Relaxed surfaces of ZrMoN (P4/nmm)

Miller indices refer to the conventional cell with roughly a = 3.2 Å, c = 7.8 Å. A slab's termination, or an adsorbate's site, needn't be the most stable one. Unless it was free, the lattice is the bulk crystal's, which may come from another functional.

A (001) slab with O added as an adsorbate (16 Mo, 16 N, 1 O and 16 Zr atoms), relaxed in r2SCAN with the first 24 atoms held:
49
Lattice="6.4304 0 0 0 6.4304 0 0 0 28.52" pbc="T T F"
N 0.804 0.804 6.225
N 4.019 0.804 6.225
N 0.804 4.019 6.225
N 4.019 4.019 6.225
Zr 2.411 2.411 6.487
Zr 5.627 2.411 6.487
Zr 2.411 5.627 6.487
Zr 5.627 5.627 6.487
Mo 0.804 0.804 8.441
Mo 4.019 0.804 8.441
Mo 0.804 4.019 8.441
Mo 4.019 4.019 8.441
Mo 2.411 2.411 9.76
Mo 5.627 2.411 9.76
Mo 2.411 5.627 9.76
Mo 5.627 5.627 9.76
Zr 0.804 0.804 11.789
Zr 4.019 0.804 11.789
Zr 0.804 4.019 11.789
Zr 4.019 4.019 11.789
N 2.411 2.411 11.957
N 5.627 2.411 11.957
N 2.411 5.627 11.957
N 5.627 5.627 11.957
N 0.804 0.803 14.08
N 4.019 0.8 14.057
N 0.804 4.02 14.08
N 4.019 4.023 14.057
Zr 2.418 2.411 14.243
Zr 5.62 2.411 14.243
Zr 2.415 5.627 14.235
Zr 5.623 5.627 14.235
Mo 0.804 0.838 16.281
Mo 4.019 0.824 16.255
Mo 0.804 3.985 16.281
Mo 4.019 3.999 16.255
Mo 2.381 5.627 17.506
Mo 5.657 5.627 17.506
Mo 2.407 2.411 17.612
Mo 5.631 2.411 17.612
Zr 4.019 0.839 19.482
Zr 4.019 3.984 19.482
N 2.572 5.627 19.515
N 5.466 5.627 19.515
Zr 0.804 0.725 19.917
N 2.358 2.411 19.861
N 5.68 2.411 19.861
Zr 0.804 4.098 19.917
O 0.804 5.627 21.257

A (001) slab with O added as an adsorbate (16 Mo, 16 N, 1 O and 16 Zr atoms), relaxed in r2SCAN with the first 24 atoms held:
49
Lattice="6.4304 0 0 0 6.4304 0 0 0 28.52" pbc="T T F"
N 0.804 0.804 6.225
N 4.019 0.804 6.225
N 0.804 4.019 6.225
N 4.019 4.019 6.225
Zr 2.411 2.411 6.487
Zr 5.627 2.411 6.487
Zr 2.411 5.627 6.487
Zr 5.627 5.627 6.487
Mo 0.804 0.804 8.441
Mo 4.019 0.804 8.441
Mo 0.804 4.019 8.441
Mo 4.019 4.019 8.441
Mo 2.411 2.411 9.76
Mo 5.627 2.411 9.76
Mo 2.411 5.627 9.76
Mo 5.627 5.627 9.76
Zr 0.804 0.804 11.789
Zr 4.019 0.804 11.789
Zr 0.804 4.019 11.789
Zr 4.019 4.019 11.789
N 2.411 2.411 11.957
N 5.627 2.411 11.957
N 2.411 5.627 11.957
N 5.627 5.627 11.957
N 0.804 0.804 14.067
N 4.019 0.804 14.065
N 0.804 4.019 14.065
N 4.019 4.019 14.069
Zr 2.414 2.414 14.234
Zr 5.624 2.414 14.234
Zr 2.414 5.624 14.234
Zr 5.624 5.624 14.234
Mo 0.804 0.804 16.267
Mo 4.019 0.804 16.272
Mo 0.804 4.019 16.272
Mo 4.019 4.019 16.27
Mo 2.401 2.401 17.567
Mo 5.637 2.401 17.567
Mo 2.401 5.637 17.567
Mo 5.637 5.637 17.567
Zr 4.019 0.804 19.528
Zr 0.804 4.019 19.528
Zr 4.019 4.019 19.522
N 2.427 2.427 19.707
N 5.611 2.427 19.707
N 2.427 5.611 19.707
N 5.611 5.611 19.707
Zr 0.804 0.804 20.237
O 0.804 0.804 22.004

A (001) slab with OH added as an adsorbate (1 H, 16 Mo, 16 N, 1 O and 16 Zr atoms), relaxed in r2SCAN with the first 24 atoms held:
50
Lattice="6.4304 0 0 0 6.4304 0 0 0 28.52" pbc="T T F"
N 0.804 0.804 6.225
N 4.019 0.804 6.225
N 0.804 4.019 6.225
N 4.019 4.019 6.225
Zr 2.411 2.411 6.487
Zr 5.627 2.411 6.487
Zr 2.411 5.627 6.487
Zr 5.627 5.627 6.487
Mo 0.804 0.804 8.441
Mo 4.019 0.804 8.441
Mo 0.804 4.019 8.441
Mo 4.019 4.019 8.441
Mo 2.411 2.411 9.76
Mo 5.627 2.411 9.76
Mo 2.411 5.627 9.76
Mo 5.627 5.627 9.76
Zr 0.804 0.804 11.789
Zr 4.019 0.804 11.789
Zr 0.804 4.019 11.789
Zr 4.019 4.019 11.789
N 2.411 2.411 11.957
N 5.627 2.411 11.957
N 2.411 5.627 11.957
N 5.627 5.627 11.957
N 0.803 0.804 14.085
N 4.018 0.804 14.064
N 0.803 4.019 14.064
N 4.018 4.019 14.054
Zr 2.414 2.415 14.235
Zr 5.623 2.415 14.236
Zr 2.414 5.623 14.235
Zr 5.623 5.623 14.236
Mo 0.802 0.804 16.289
Mo 4.019 0.804 16.267
Mo 0.803 4.019 16.268
Mo 4.018 4.019 16.254
Mo 2.412 2.412 17.57
Mo 5.626 2.411 17.575
Mo 2.412 5.626 17.57
Mo 5.626 5.627 17.575
Zr 4.016 0.804 19.519
Zr 0.803 4.019 19.521
Zr 4.019 4.019 19.497
N 2.407 2.408 19.744
N 2.407 5.63 19.744
N 5.626 2.41 19.753
N 5.626 5.628 19.753
Zr 0.798 0.804 20.015
O 0.806 0.804 21.984
H 0.333 0.804 22.812

A (001) slab with OH added as an adsorbate (1 H, 16 Mo, 16 N, 1 O and 16 Zr atoms), relaxed in r2SCAN with the first 24 atoms held:
50
Lattice="6.4304 0 0 0 6.4304 0 0 0 28.52" pbc="T T F"
N 0.804 0.804 6.225
N 4.019 0.804 6.225
N 0.804 4.019 6.225
N 4.019 4.019 6.225
Zr 2.411 2.411 6.487
Zr 5.627 2.411 6.487
Zr 2.411 5.627 6.487
Zr 5.627 5.627 6.487
Mo 0.804 0.804 8.441
Mo 4.019 0.804 8.441
Mo 0.804 4.019 8.441
Mo 4.019 4.019 8.441
Mo 2.411 2.411 9.76
Mo 5.627 2.411 9.76
Mo 2.411 5.627 9.76
Mo 5.627 5.627 9.76
Zr 0.804 0.804 11.789
Zr 4.019 0.804 11.789
Zr 0.804 4.019 11.789
Zr 4.019 4.019 11.789
N 2.411 2.411 11.957
N 5.627 2.411 11.957
N 2.411 5.627 11.957
N 5.627 5.627 11.957
N 0.803 0.803 14.08
N 4.019 0.803 14.08
N 0.809 4.019 14.057
N 4.013 4.019 14.057
Zr 2.411 2.413 14.227
Zr 5.627 2.414 14.243
Zr 2.411 5.624 14.225
Zr 5.627 5.623 14.241
Mo 0.788 0.804 16.283
Mo 4.035 0.804 16.283
Mo 0.785 4.015 16.254
Mo 4.038 4.015 16.254
Mo 2.411 2.411 17.525
Mo 2.411 5.624 17.512
Mo 5.627 2.408 17.606
Mo 5.627 5.627 17.6
Zr 0.779 4.021 19.492
Zr 4.044 4.021 19.492
N 2.411 2.522 19.606
N 2.411 5.549 19.583
Zr 0.847 0.795 19.757
Zr 3.976 0.795 19.757
N 5.627 2.384 19.869
N 5.627 5.669 19.853
O 2.411 0.747 21.478
H 2.411 1.581 21.961

A (001) slab (16 Mo, 16 N and 16 Zr atoms), relaxed in r2SCAN with the first 24 atoms held:
48
Lattice="6.4304 0 0 0 6.4304 0 0 0 28.52" pbc="T T F"
N 0.804 0.804 6.225
N 4.019 0.804 6.225
N 0.804 4.019 6.225
N 4.019 4.019 6.225
Zr 2.411 2.411 6.487
Zr 5.627 2.411 6.487
Zr 2.411 5.627 6.487
Zr 5.627 5.627 6.487
Mo 0.804 0.804 8.441
Mo 4.019 0.804 8.441
Mo 0.804 4.019 8.441
Mo 4.019 4.019 8.441
Mo 2.411 2.411 9.76
Mo 5.627 2.411 9.76
Mo 2.411 5.627 9.76
Mo 5.627 5.627 9.76
Zr 0.804 0.804 11.789
Zr 4.019 0.804 11.789
Zr 0.804 4.019 11.789
Zr 4.019 4.019 11.789
N 2.411 2.411 11.957
N 5.627 2.411 11.957
N 2.411 5.627 11.957
N 5.627 5.627 11.957
N 0.804 0.804 14.063
N 4.019 0.804 14.063
N 0.804 4.019 14.063
N 4.019 4.019 14.063
Zr 2.411 2.411 14.234
Zr 5.626 2.411 14.235
Zr 2.411 5.627 14.234
Zr 5.626 5.627 14.235
Mo 0.803 0.804 16.262
Mo 4.018 0.804 16.262
Mo 0.803 4.019 16.263
Mo 4.018 4.019 16.263
Mo 2.41 2.411 17.583
Mo 5.625 2.411 17.583
Mo 2.41 5.627 17.583
Mo 5.625 5.627 17.583
Zr 0.802 0.804 19.537
Zr 4.017 0.804 19.537
Zr 0.803 4.019 19.537
Zr 4.018 4.019 19.537
N 2.41 2.412 19.798
N 5.625 2.411 19.798
N 2.41 5.626 19.798
N 5.625 5.627 19.798
